Relaxed structures from a DFT study of an adlayer of CHC on Si-terminated TaSi2(10-12)

They can include metastable forms and reference structures, such as a clean host or a free molecule. Learned potentials proposed many of the starting structures, and made any amorphous part.

A slab (C24H12Si60Ta27), relaxed in rev-vdW-DF2 with the first 45 atoms held:
123
Lattice="14.3049 0 0 -4.6427 10.6756 0 0 0 25" pbc="T T F"
Si 10.787 1.638 6
Si 6.519 2.264 6.038
Si -0.298 5.197 6
Si 9.74 5.822 6.038
Si 2.923 8.755 6
Si -1.344 9.381 6.038
Si 13.721 0.529 6.488
Si 2.636 4.087 6.488
Si 5.857 7.646 6.488
Ta 8.317 0.564 6.88
Si 4.068 1.101 6.86
Ta 11.538 4.123 6.88
Si 7.289 4.66 6.86
Ta 0.454 7.681 6.88
Si 10.509 8.218 6.86
Ta 0.257 3.004 7.31
Ta 3.478 6.563 7.31
Ta 6.698 10.121 7.31
Ta 1.67 0.107 7.74
Ta 4.891 3.665 7.74
Ta 8.112 7.224 7.74
Si 9.069 3.049 7.759
Si -2.015 6.607 7.759
Si 1.205 10.166 7.759
Si 12.182 1.921 8.132
Si 1.098 5.48 8.132
Si 4.319 9.038 8.132
Si 6.761 2.045 8.581
Si 2.493 2.671 8.62
Si 9.981 5.604 8.581
Si 5.714 6.229 8.62
Si -1.103 9.162 8.581
Si 8.935 9.788 8.62
Si 9.695 0.936 9.069
Si -1.389 4.494 9.069
Si 1.831 8.053 9.069
Si 0.042 1.508 9.442
Si 3.263 5.067 9.442
Si 6.483 8.625 9.442
Ta 4.291 0.971 9.461
Ta 7.512 4.53 9.461
Ta 10.733 8.088 9.461
Ta 10.536 3.411 9.891
Ta -0.548 6.97 9.891
Ta 2.672 10.528 9.891
Ta 11.937 0.479 10.289
Si 5.108 3.489 10.343
Si 8.263 7.026 10.311
Ta 4.075 7.623 10.308
Si -2.847 10.575 10.297
Ta 0.869 4.08 10.411
Si 8.179 2.304 10.721
Si 11.4 5.866 10.692
Si 0.344 9.395 10.714
Si 2.818 2.583 11.236
Si 12.806 3.031 11.221
Si 6.005 6.055 11.241
Si 9.172 9.571 11.186
Si 4.902 10.165 11.185
Si 1.698 6.605 11.261
Si -2.071 8.41 11.449
Si 5.698 1.281 11.568
Si 8.914 4.924 11.608
Si -0.763 5.455 11.935
Ta 3.693 5.02 12.025
Ta 6.777 8.537 11.976
Ta 0.385 1.345 12.069
Si 10.372 1.953 12.135
Si 2.508 9.149 12.226
Ta 3.274 0.174 12.344
Ta 9.833 7.307 12.351
Ta 6.619 3.746 12.496
Ta 11.152 4.472 12.841
Si 11.948 0.298 12.895
Si 4.129 7.507 12.927
Ta 7.918 1.006 12.973
C 2.186 1.986 13.114
Si 1.268 3.841 13.104
Ta 0.06 8.092 13.08
C -2.383 8.816 13.294
Si -4.1 9.622 13.387
Si 7.569 6.228 13.511
Si 0.86 10.516 13.607
C -0.996 5.377 13.767
C 13.258 1.117 13.939
Si 4.479 3.089 13.872
Si 8.984 3.351 13.852
C 5.452 8.289 13.943
Si 12.795 2.896 13.962
C 2.459 4.937 14.049
Si 2.197 6.779 14.012
Si 5.376 10.142 13.992
C 3.262 1.701 14.055
C 6.294 2.441 14.079
C 10.462 5.972 14.201
C 6.702 7.719 14.248
C 0.132 0.448 14.342
C -0.194 4.183 14.311
C 3.761 4.635 14.509
C 9.252 6.592 14.468
C -1.772 8.203 14.474
C 8.995 0.971 14.75
C 6.284 1.155 14.683
Si -2.123 6.407 14.829
C 1.058 8.146 14.912
H 7.358 8.258 14.948
H 0.821 0.897 15.069
H 3.02 1.329 15.066
H 4.357 5.381 15.054
H 0.174 4.306 15.342
H 9.073 7.179 15.38
H -1.688 8.86 15.352
C 9.927 0.512 15.563
H 6.505 1.023 15.747
C 8.793 3.642 15.656
C 2.054 7.745 15.662
H 10.477 0.878 16.428
C -1.807 6.015 16.59
H 2.604 8.014 16.559
C 8.718 3.82 16.86
C -1.607 5.759 17.763
H 8.651 3.998 17.914
H -1.431 5.535 18.796

A slab (C24H12Si60Ta27), relaxed in rev-vdW-DF2 with the first 45 atoms held:
123
Lattice="14.3049 0 0 -4.6427 10.6756 0 0 0 25" pbc="T T F"
Si 10.787 1.638 6
Si 6.519 2.264 6.038
Si -0.298 5.197 6
Si 9.74 5.822 6.038
Si 2.923 8.755 6
Si -1.344 9.381 6.038
Si 13.721 0.529 6.488
Si 2.636 4.087 6.488
Si 5.857 7.646 6.488
Ta 8.317 0.564 6.88
Si 4.068 1.101 6.86
Ta 11.538 4.123 6.88
Si 7.289 4.66 6.86
Ta 0.454 7.681 6.88
Si 10.509 8.218 6.86
Ta 0.257 3.004 7.31
Ta 3.478 6.563 7.31
Ta 6.698 10.121 7.31
Ta 1.67 0.107 7.74
Ta 4.891 3.665 7.74
Ta 8.112 7.224 7.74
Si 9.069 3.049 7.759
Si -2.015 6.607 7.759
Si 1.205 10.166 7.759
Si 12.182 1.921 8.132
Si 1.098 5.48 8.132
Si 4.319 9.038 8.132
Si 6.761 2.045 8.581
Si 2.493 2.671 8.62
Si 9.981 5.604 8.581
Si 5.714 6.229 8.62
Si -1.103 9.162 8.581
Si 8.935 9.788 8.62
Si 9.695 0.936 9.069
Si -1.389 4.494 9.069
Si 1.831 8.053 9.069
Si 0.042 1.508 9.442
Si 3.263 5.067 9.442
Si 6.483 8.625 9.442
Ta 4.291 0.971 9.461
Ta 7.512 4.53 9.461
Ta 10.733 8.088 9.461
Ta 10.536 3.411 9.891
Ta -0.548 6.97 9.891
Ta 2.672 10.528 9.891
Ta 11.937 0.48 10.298
Si 5.076 3.448 10.298
Si 8.277 7.026 10.348
Si -2.845 10.581 10.319
Ta 0.864 4.03 10.368
Ta 4.076 7.658 10.357
Si 8.169 2.297 10.69
Si 11.373 5.872 10.715
Si 0.33 9.378 10.758
Si 2.864 2.486 11.11
Si 6.024 6.114 11.133
Si 12.796 3.025 11.239
Si 1.703 6.576 11.181
Si 9.183 9.564 11.19
Si 4.892 10.184 11.196
Si -2.031 8.462 11.472
Si 5.611 1.185 11.624
Si 8.843 4.905 11.703
Si -0.777 5.387 11.869
Ta 6.781 8.57 12.037
Ta 0.345 1.339 12.132
Si 10.345 1.997 12.112
Ta 3.622 4.909 12.064
Si 2.529 9.045 12.226
Ta 3.246 0.256 12.392
Ta 9.836 7.305 12.397
Ta 6.507 3.68 12.5
Si 11.871 0.368 12.91
Ta 7.865 0.998 12.935
Ta 11.122 4.509 12.889
Si 1.38 3.757 12.977
C 5.598 5.681 12.979
Si 4.434 7.358 12.972
Ta 0.18 7.879 13.143
C -2.491 8.83 13.283
Si 4.144 2.716 13.365
Si -4.178 9.618 13.41
C 1.838 1.776 13.502
Si 0.876 10.334 13.634
C -0.732 5.519 13.704
Si 8.917 3.341 13.831
Si 2.399 6.45 13.812
C 6.162 2.271 13.94
Si 12.911 2.998 13.946
C 13.185 1.159 13.971
C 6.559 5.367 14.018
Si 7.839 6.711 14.038
Si 5.261 10.253 13.958
C 5.496 8.425 14.061
C 0.028 4.279 14.234
C 2.994 1.582 14.293
C 10.59 6.039 14.262
C -0.012 0.402 14.42
C 6.839 8.195 14.45
C -1.712 8.264 14.393
C 6.227 1.063 14.643
C 8.955 1.125 14.711
C 9.549 6.856 14.739
Si -1.951 6.45 14.774
C 1.077 7.387 14.939
H 6.182 5.026 14.993
H 7.352 8.971 15.04
H 0.625 0.76 15.237
H 3.048 1.205 15.321
H 0.364 4.375 15.282
H -1.625 8.907 15.282
C 9.885 0.662 15.523
H 9.726 7.6 15.535
C 8.629 3.727 15.605
C 1.958 6.685 15.621
H 6.488 1.027 15.705
H 10.49 1.06 16.336
C -1.599 6.075 16.534
H 2.205 6.418 16.645
C 8.494 3.974 16.791
C -1.419 5.834 17.713
H 8.381 4.209 17.831
H -1.262 5.623 18.751

A slab (C24H12Si60Ta27), relaxed in rev-vdW-DF2 with the first 45 atoms held:
123
Lattice="14.3049 0 0 -4.6427 10.6756 0 0 0 25" pbc="T T F"
Si 10.787 1.638 6
Si 6.519 2.264 6.038
Si -0.298 5.197 6
Si 9.74 5.822 6.038
Si 2.923 8.755 6
Si -1.344 9.381 6.038
Si 13.721 0.529 6.488
Si 2.636 4.087 6.488
Si 5.857 7.646 6.488
Ta 8.317 0.564 6.88
Si 4.068 1.101 6.86
Ta 11.538 4.123 6.88
Si 7.289 4.66 6.86
Ta 0.454 7.681 6.88
Si 10.509 8.218 6.86
Ta 0.257 3.004 7.31
Ta 3.478 6.563 7.31
Ta 6.698 10.121 7.31
Ta 1.67 0.107 7.74
Ta 4.891 3.665 7.74
Ta 8.112 7.224 7.74
Si 9.069 3.049 7.759
Si -2.015 6.607 7.759
Si 1.205 10.166 7.759
Si 12.182 1.921 8.132
Si 1.098 5.48 8.132
Si 4.319 9.038 8.132
Si 6.761 2.045 8.581
Si 2.493 2.671 8.62
Si 9.981 5.604 8.581
Si 5.714 6.229 8.62
Si -1.103 9.162 8.581
Si 8.935 9.788 8.62
Si 9.695 0.936 9.069
Si -1.389 4.494 9.069
Si 1.831 8.053 9.069
Si 0.042 1.508 9.442
Si 3.263 5.067 9.442
Si 6.483 8.625 9.442
Ta 4.291 0.971 9.461
Ta 7.512 4.53 9.461
Ta 10.733 8.088 9.461
Ta 10.536 3.411 9.891
Ta -0.548 6.97 9.891
Ta 2.672 10.528 9.891
Ta 11.937 0.478 10.29
Si 5.109 3.486 10.34
Si 8.262 7.026 10.316
Ta 4.072 7.632 10.308
Si -2.849 10.577 10.296
Ta 0.866 4.069 10.403
Si 8.179 2.304 10.721
Si 11.397 5.863 10.693
Si 0.338 9.4 10.707
Si 2.821 2.588 11.231
Si 12.803 3.022 11.224
Si 6.005 6.059 11.249
Si 1.709 6.559 11.191
Si 9.169 9.564 11.191
Si 4.904 10.171 11.184
Si -2.078 8.414 11.443
Si 5.699 1.279 11.567
Si 8.91 4.92 11.613
Si -0.77 5.436 11.924
Ta 3.697 5.03 12.027
Ta 6.769 8.535 11.983
Ta 0.378 1.331 12.07
Si 10.373 1.95 12.133
Si 2.515 9.148 12.229
Ta 3.263 0.182 12.343
Ta 9.836 7.301 12.354
Ta 6.619 3.74 12.495
Ta 11.148 4.469 12.841
Si 11.954 0.295 12.895
Si 4.157 7.5 12.936
Ta 7.919 0.998 12.968
Ta 0.035 8.069 13.038
C 2.193 1.99 13.104
Si 1.254 3.815 13.1
C -2.36 8.816 13.295
Si -4.095 9.611 13.39
Si 7.571 6.226 13.527
Si 0.859 10.509 13.585
Si 2.105 6.713 13.695
C -0.992 5.391 13.76
C 13.262 1.117 13.942
Si 4.482 3.107 13.884
Si 8.981 3.348 13.855
Si 12.789 2.895 13.97
C 2.447 4.932 14.019
C 5.451 8.292 13.968
Si 5.377 10.148 13.996
C 3.267 1.714 14.05
C 6.291 2.435 14.075
C 10.47 5.978 14.202
C 0.137 0.442 14.341
C -0.201 4.188 14.31
C 6.709 7.726 14.257
C 3.752 4.661 14.498
C 9.255 6.592 14.473
C -1.74 8.219 14.484
C 9.001 0.988 14.743
C 6.283 1.146 14.671
Si -2.122 6.419 14.833
H 4.337 5.427 15.024
C 1.042 7.91 14.975
H 7.369 8.267 14.952
H 0.828 0.887 15.068
H 3.022 1.337 15.059
H 0.176 4.314 15.338
H -1.634 8.89 15.348
H 9.084 7.191 15.379
C 9.935 0.532 15.557
H 6.496 1.006 15.736
C 8.776 3.648 15.656
C 1.691 7.729 16.02
H 10.49 0.911 16.414
C -1.821 6 16.592
C 8.689 3.827 16.86
H 2.236 7.599 16.935
C -1.655 5.723 17.765
H 8.611 4.006 17.913
H -1.509 5.479 18.798

A slab (C28H14Si60Ta27), relaxed in rev-vdW-DF2 with the first 45 atoms held:
129
Lattice="14.3049 0 0 -4.6427 10.6756 0 0 0 25" pbc="T T F"
Si 10.787 1.638 6
Si 6.519 2.264 6.038
Si -0.298 5.197 6
Si 9.74 5.822 6.038
Si 2.923 8.755 6
Si -1.344 9.381 6.038
Si 13.721 0.529 6.488
Si 2.636 4.087 6.488
Si 5.857 7.646 6.488
Ta 8.317 0.564 6.88
Si 4.068 1.101 6.86
Ta 11.538 4.123 6.88
Si 7.289 4.66 6.86
Ta 0.454 7.681 6.88
Si 10.509 8.218 6.86
Ta 0.257 3.004 7.31
Ta 3.478 6.563 7.31
Ta 6.698 10.121 7.31
Ta 1.67 0.107 7.74
Ta 4.891 3.665 7.74
Ta 8.112 7.224 7.74
Si 9.069 3.049 7.759
Si -2.015 6.607 7.759
Si 1.205 10.166 7.759
Si 12.182 1.921 8.132
Si 1.098 5.48 8.132
Si 4.319 9.038 8.132
Si 6.761 2.045 8.581
Si 2.493 2.671 8.62
Si 9.981 5.604 8.581
Si 5.714 6.229 8.62
Si -1.103 9.162 8.581
Si 8.935 9.788 8.62
Si 9.695 0.936 9.069
Si -1.389 4.494 9.069
Si 1.831 8.053 9.069
Si 0.042 1.508 9.442
Si 3.263 5.067 9.442
Si 6.483 8.625 9.442
Ta 4.291 0.971 9.461
Ta 7.512 4.53 9.461
Ta 10.733 8.088 9.461
Ta 10.536 3.411 9.891
Ta -0.548 6.97 9.891
Ta 2.672 10.528 9.891
Ta 11.934 0.477 10.31
Si 5.088 3.451 10.288
Si 8.302 7.052 10.329
Si -2.854 10.592 10.305
Ta 0.863 4.044 10.433
Ta 4.078 7.634 10.363
Si 8.142 2.286 10.659
Si 11.402 5.877 10.699
Si 0.351 9.365 10.746
Si 2.885 2.527 11.195
Si 6.067 6.173 11.173
Si 1.712 6.542 11.236
Si 9.194 9.596 11.155
Si 4.893 10.162 11.176
Si 12.758 3.038 11.258
Si -2.035 8.472 11.448
Si 5.628 1.174 11.583
Si 8.92 4.917 11.626
Ta 3.785 4.946 12.022
Si -0.75 5.421 11.958
Ta 6.835 8.613 12.015
Ta 0.351 1.37 12.126
Si 10.324 1.95 12.064
Si 2.53 9.051 12.206
Ta 3.245 0.203 12.365
Ta 9.871 7.336 12.369
Ta 6.536 3.682 12.474
Ta 7.833 0.958 12.932
Si 11.89 0.483 12.974
Ta 11.12 4.603 12.995
C 5.639 5.643 13.003
Si 4.31 7.403 13.011
Si 1.095 3.764 13.136
Ta 0.191 7.932 13.105
C -2.552 8.913 13.232
Si 10.05 9.649 13.369
C 1.817 1.642 13.538
Si 4.195 2.636 13.533
Si 8.794 3.288 13.593
Si 0.854 10.351 13.582
C -0.971 5.418 13.801
Si 5.257 10.26 13.889
C 6.1 2.296 13.965
C 2.465 4.756 13.96
C 6.645 5.391 14.004
Si 2.34 6.625 14.049
Si 7.843 6.795 13.969
C 5.486 8.445 13.995
C 13.192 1.263 14.052
C 2.957 1.425 14.293
C 3.699 4.233 14.34
C 10.611 6.286 14.259
C -1.716 8.408 14.319
C -0.014 0.43 14.397
C 6.813 8.232 14.425
C -0.19 4.275 14.467
C 6.187 1.054 14.631
C 10.187 3.424 14.604
C 8.788 0.905 14.797
Si -1.954 6.63 14.805
C 9.511 6.972 14.756
H 4.375 4.799 14.992
H 6.338 5.026 14.996
C 1.033 7.777 15.001
H 7.307 9.015 15.022
Si 13.045 2.835 15.063
C 11.384 3.656 15.205
H -1.611 9.075 15.189
H 0.604 0.658 15.276
H 0.401 4.635 15.331
H 3.011 1.148 15.354
C 9.72 0.502 15.606
H 9.632 7.72 15.561
H 6.429 0.971 15.695
C 1.982 7.357 15.791
H 11.401 4.4 16.023
H 10.296 0.77 16.486
C -1.608 6.401 16.592
C -0.661 2.38 16.753
H 2.347 7.401 16.812
C -1.403 6.248 17.782
C -0.268 2.054 17.859
H 0.072 1.775 18.836
H -1.22 6.101 18.827

A slab (C28H14Si60Ta27), relaxed in rev-vdW-DF2 with the first 45 atoms held:
129
Lattice="14.3049 0 0 -4.6427 10.6756 0 0 0 25" pbc="T T F"
Si 10.787 1.638 6
Si 6.519 2.264 6.038
Si -0.298 5.197 6
Si 9.74 5.822 6.038
Si 2.923 8.755 6
Si -1.344 9.381 6.038
Si 13.721 0.529 6.488
Si 2.636 4.087 6.488
Si 5.857 7.646 6.488
Ta 8.317 0.564 6.88
Si 4.068 1.101 6.86
Ta 11.538 4.123 6.88
Si 7.289 4.66 6.86
Ta 0.454 7.681 6.88
Si 10.509 8.218 6.86
Ta 0.257 3.004 7.31
Ta 3.478 6.563 7.31
Ta 6.698 10.121 7.31
Ta 1.67 0.107 7.74
Ta 4.891 3.665 7.74
Ta 8.112 7.224 7.74
Si 9.069 3.049 7.759
Si -2.015 6.607 7.759
Si 1.205 10.166 7.759
Si 12.182 1.921 8.132
Si 1.098 5.48 8.132
Si 4.319 9.038 8.132
Si 6.761 2.045 8.581
Si 2.493 2.671 8.62
Si 9.981 5.604 8.581
Si 5.714 6.229 8.62
Si -1.103 9.162 8.581
Si 8.935 9.788 8.62
Si 9.695 0.936 9.069
Si -1.389 4.494 9.069
Si 1.831 8.053 9.069
Si 0.042 1.508 9.442
Si 3.263 5.067 9.442
Si 6.483 8.625 9.442
Ta 4.291 0.971 9.461
Ta 7.512 4.53 9.461
Ta 10.733 8.088 9.461
Ta 10.536 3.411 9.891
Ta -0.548 6.97 9.891
Ta 2.672 10.528 9.891
Ta 11.927 0.475 10.282
Si 5.088 3.457 10.292
Si 8.3 7.044 10.337
Si -2.85 10.583 10.311
Ta 0.867 4.045 10.419
Ta 4.073 7.636 10.361
Si 8.187 2.291 10.676
Si 11.391 5.867 10.722
Si 0.348 9.361 10.756
Si 2.888 2.529 11.2
Si 12.766 3.025 11.25
Si 6.056 6.163 11.156
Si 1.712 6.549 11.238
Si 9.18 9.593 11.177
Si 4.887 10.18 11.191
Si -2.043 8.456 11.463
Si 5.631 1.173 11.591
Si 8.899 4.92 11.66
Si -0.765 5.412 11.929
Ta 3.77 4.951 12.026
Ta 6.806 8.597 12.021
Ta 0.368 1.36 12.101
Si 10.353 2.035 12.13
Si 2.528 9.065 12.221
Ta 3.253 0.194 12.378
Ta 6.57 3.678 12.446
Ta 9.858 7.336 12.386
Si 11.881 0.429 12.896
Ta 7.853 1.021 12.939
Ta 11.144 4.533 12.929
C 5.634 5.647 12.981
Si 4.291 7.419 13.021
Si 1.088 3.756 13.132
Ta 0.171 7.921 13.119
C -2.558 8.878 13.253
Si 10.065 9.674 13.397
C 1.833 1.669 13.515
Si 4.222 2.649 13.525
Si 0.875 10.358 13.611
Si 8.922 3.365 13.831
C -0.882 5.516 13.766
C 13.168 1.271 13.932
C 6.14 2.301 13.939
Si 5.274 10.279 13.927
C 2.451 4.745 13.974
C 6.628 5.375 13.98
Si 2.317 6.614 14.048
Si 7.835 6.77 13.995
C 5.477 8.447 14.02
C 2.966 1.442 14.281
C 3.697 4.237 14.34
C 10.568 6.086 14.291
C -0.051 0.487 14.392
C -0.246 4.264 14.395
C 6.811 8.222 14.431
C -1.758 8.347 14.353
Si 12.635 2.987 14.546
C 6.235 1.068 14.634
C 8.928 1.096 14.726
C 9.525 6.912 14.73
Si -2 6.556 14.809
H 4.37 4.807 14.992
H 6.331 4.978 14.96
C 1.034 7.782 15.012
H 7.317 9.004 15.02
H -1.657 9.01 15.226
H 0.537 0.787 15.27
H 3.005 1.185 15.347
H 0.248 4.47 15.363
C 9.85 0.634 15.537
H 9.681 7.661 15.526
C 8.644 3.716 15.61
H 6.494 1.028 15.697
C 1.992 7.371 15.792
H 10.464 1.002 16.357
C 12.389 2.732 16.363
C -1.641 6.337 16.589
C 8.521 3.956 16.799
H 2.377 7.407 16.805
C 12.256 2.543 17.561
H 8.431 4.18 17.843
C -1.458 6.254 17.788
H 12.135 2.397 18.615
H -1.292 6.161 18.843

A slab (C28H14Si60Ta27), relaxed in rev-vdW-DF2 with the first 45 atoms held:
129
Lattice="14.3049 0 0 -4.6427 10.6756 0 0 0 25" pbc="T T F"
Si 10.787 1.638 6
Si 6.519 2.264 6.038
Si -0.298 5.197 6
Si 9.74 5.822 6.038
Si 2.923 8.755 6
Si -1.344 9.381 6.038
Si 13.721 0.529 6.488
Si 2.636 4.087 6.488
Si 5.857 7.646 6.488
Ta 8.317 0.564 6.88
Si 4.068 1.101 6.86
Ta 11.538 4.123 6.88
Si 7.289 4.66 6.86
Ta 0.454 7.681 6.88
Si 10.509 8.218 6.86
Ta 0.257 3.004 7.31
Ta 3.478 6.563 7.31
Ta 6.698 10.121 7.31
Ta 1.67 0.107 7.74
Ta 4.891 3.665 7.74
Ta 8.112 7.224 7.74
Si 9.069 3.049 7.759
Si -2.015 6.607 7.759
Si 1.205 10.166 7.759
Si 12.182 1.921 8.132
Si 1.098 5.48 8.132
Si 4.319 9.038 8.132
Si 6.761 2.045 8.581
Si 2.493 2.671 8.62
Si 9.981 5.604 8.581
Si 5.714 6.229 8.62
Si -1.103 9.162 8.581
Si 8.935 9.788 8.62
Si 9.695 0.936 9.069
Si -1.389 4.494 9.069
Si 1.831 8.053 9.069
Si 0.042 1.508 9.442
Si 3.263 5.067 9.442
Si 6.483 8.625 9.442
Ta 4.291 0.971 9.461
Ta 7.512 4.53 9.461
Ta 10.733 8.088 9.461
Ta 10.536 3.411 9.891
Ta -0.548 6.97 9.891
Ta 2.672 10.528 9.891
Ta 11.934 0.496 10.297
Si 5.116 3.461 10.316
Si 8.303 7.033 10.335
Ta 4.075 7.637 10.343
Si -2.845 10.576 10.291
Ta 0.853 4.058 10.421
Si 8.187 2.301 10.685
Si 11.376 5.865 10.706
Si 0.357 9.37 10.728
Si 6.056 6.149 11.129
Si 2.83 2.566 11.242
Si 1.717 6.568 11.242
Si 9.183 9.579 11.172
Si 4.909 10.191 11.204
Si 12.764 3.038 11.259
Si -2.041 8.424 11.44
Si 5.646 1.239 11.566
Si 8.902 4.923 11.647
Si -0.785 5.428 11.945
Ta 0.392 1.352 12.05
Ta 6.82 8.578 12.026
Si 10.298 1.975 12.101
Ta 3.797 4.956 12.055
Si 2.525 9.097 12.203
Ta 3.27 0.154 12.328
Ta 9.878 7.327 12.376
Ta 6.618 3.644 12.523
Si 11.865 0.378 12.916
Ta 7.852 0.939 12.855
C 5.676 5.679 12.948
Ta 11.072 4.459 12.973
Si 4.29 7.446 12.985
Si 1.207 3.8 13.095
Ta 0.151 8.012 13.079
C 2.118 1.893 13.186
C -2.4 8.888 13.264
Si -4.122 9.662 13.353
Si 0.884 10.44 13.576
Si 4.44 2.909 13.824
C -0.902 5.467 13.781
C 13.216 1.19 13.934
Si 5.134 10.245 13.941
C 2.464 4.865 14.016
C 6.642 5.426 13.966
Si 2.298 6.731 14.007
Si 7.857 6.805 13.994
C 5.494 8.433 13.979
C 3.194 1.578 14.102
C 6.325 2.338 14.096
C 0.055 0.457 14.332
Si 8.905 3.316 14.35
C 10.627 6.2 14.254
C -0.187 4.243 14.367
C 6.814 8.234 14.437
C -1.694 8.354 14.428
Si 12.822 2.899 14.515
C 3.72 4.466 14.491
C 6.34 1.038 14.671
C 9.041 1.471 14.671
C 9.552 6.948 14.726
Si -1.958 6.574 14.834
C 11.025 3.571 14.867
C 1.088 8.003 14.946
H 6.312 5.068 14.951
H 7.291 9.041 15.018
H 0.742 0.853 15.092
H 2.985 1.197 15.116
H 4.315 5.189 15.066
H 0.282 4.448 15.346
H -1.583 9.048 15.273
C 9.817 0.656 15.422
H 9.687 7.684 15.537
H 6.6 0.864 15.721
C 2.05 7.593 15.722
C 11.654 3.131 15.947
C 8.423 4.105 15.946
H 10.425 0.912 16.295
C -1.618 6.278 16.61
H 2.524 7.745 16.686
H 11.403 2.902 16.98
C 8.136 4.517 17.058
C -1.404 6.136 17.799
H 7.883 4.89 18.03
H -1.216 6.006 18.846

A slab (C28H14Si60Ta27), relaxed in rev-vdW-DF2 with the first 45 atoms held:
129
Lattice="14.3049 0 0 -4.6427 10.6756 0 0 0 25" pbc="T T F"
Si 10.787 1.638 6
Si 6.519 2.264 6.038
Si -0.298 5.197 6
Si 9.74 5.822 6.038
Si 2.923 8.755 6
Si -1.344 9.381 6.038
Si 13.721 0.529 6.488
Si 2.636 4.087 6.488
Si 5.857 7.646 6.488
Ta 8.317 0.564 6.88
Si 4.068 1.101 6.86
Ta 11.538 4.123 6.88
Si 7.289 4.66 6.86
Ta 0.454 7.681 6.88
Si 10.509 8.218 6.86
Ta 0.257 3.004 7.31
Ta 3.478 6.563 7.31
Ta 6.698 10.121 7.31
Ta 1.67 0.107 7.74
Ta 4.891 3.665 7.74
Ta 8.112 7.224 7.74
Si 9.069 3.049 7.759
Si -2.015 6.607 7.759
Si 1.205 10.166 7.759
Si 12.182 1.921 8.132
Si 1.098 5.48 8.132
Si 4.319 9.038 8.132
Si 6.761 2.045 8.581
Si 2.493 2.671 8.62
Si 9.981 5.604 8.581
Si 5.714 6.229 8.62
Si -1.103 9.162 8.581
Si 8.935 9.788 8.62
Si 9.695 0.936 9.069
Si -1.389 4.494 9.069
Si 1.831 8.053 9.069
Si 0.042 1.508 9.442
Si 3.263 5.067 9.442
Si 6.483 8.625 9.442
Ta 4.291 0.971 9.461
Ta 7.512 4.53 9.461
Ta 10.733 8.088 9.461
Ta 10.536 3.411 9.891
Ta -0.548 6.97 9.891
Ta 2.672 10.528 9.891
Ta 11.936 0.48 10.286
Si 5.094 3.458 10.297
Si 8.314 7.031 10.337
Si -2.848 10.587 10.281
Ta 0.856 4.047 10.415
Ta 4.082 7.636 10.35
Si 8.213 2.293 10.709
Si 11.413 5.894 10.684
Si 0.357 9.364 10.731
Si 6.079 6.159 11.14
Si 9.177 9.596 11.143
Si 2.819 2.566 11.248
Si 1.726 6.552 11.241
Si 4.889 10.178 11.224
Si 12.72 2.986 11.255
Si -2.051 8.427 11.433
Si 5.653 1.267 11.565
Si 8.887 4.906 11.635
Ta 0.355 1.381 12.043
Si -0.718 5.426 11.955
Ta 6.833 8.595 12.019
Ta 3.813 4.947 12.069
Si 2.533 9.099 12.217
Ta 3.244 0.136 12.334
Si 10.209 2.14 12.33
Ta 6.609 3.653 12.387
Ta 9.885 7.349 12.383
Si 11.828 0.48 12.914
Ta 7.817 0.917 12.893
Ta 11.125 4.74 12.972
C 5.713 5.654 12.952
Si 4.308 7.427 12.976
C 2.216 1.945 13.114
Ta 0.21 7.969 13.063
Si 1.192 3.762 13.156
C -2.561 8.935 13.203
Si 10.069 9.698 13.349
Si 0.846 10.436 13.566
C -0.977 5.341 13.816
Si 4.612 2.899 13.929
C 13.187 1.238 13.964
C 9.984 3.216 14.002
C 2.489 4.813 14.028
C 6.704 5.366 13.955
Si 2.329 6.678 14.025
Si 7.843 6.809 14.028
C 5.485 8.445 13.953
Si 5.192 10.27 13.989
C 3.285 1.599 14.051
C 0.022 0.495 14.325
C 6.525 2.399 14.317
C 10.552 6.23 14.306
C -1.677 8.436 14.255
C 6.79 8.233 14.434
C -0.23 4.17 14.453
C 3.765 4.44 14.498
C 6.302 0.976 14.676
Si -1.971 6.627 14.699
C 9.508 7.03 14.766
Si 12.86 2.791 14.944
Si 8.293 2.91 14.901
C 11.118 3.409 14.87
H 6.352 5.026 14.942
C 8.828 1.105 14.991
C 1.031 7.849 14.978
H 7.262 9.04 15.021
H 0.712 0.858 15.1
H 3.032 1.208 15.051
H 4.332 5.202 15.054
H -1.57 9.074 15.145
H 0.326 4.492 15.353
H 9.668 7.807 15.533
C 9.797 0.411 15.617
H 6.607 0.658 15.68
H 10.873 3.917 15.82
C 1.997 7.449 15.759
C 8.303 3.949 16.413
H 10.328 0.646 16.543
C 13.252 2.381 16.704
H 2.384 7.516 16.772
C 8.3 4.595 17.446
C -0.803 2.111 17.865
H 8.3 5.165 18.354
H -0.588 1.876 18.888
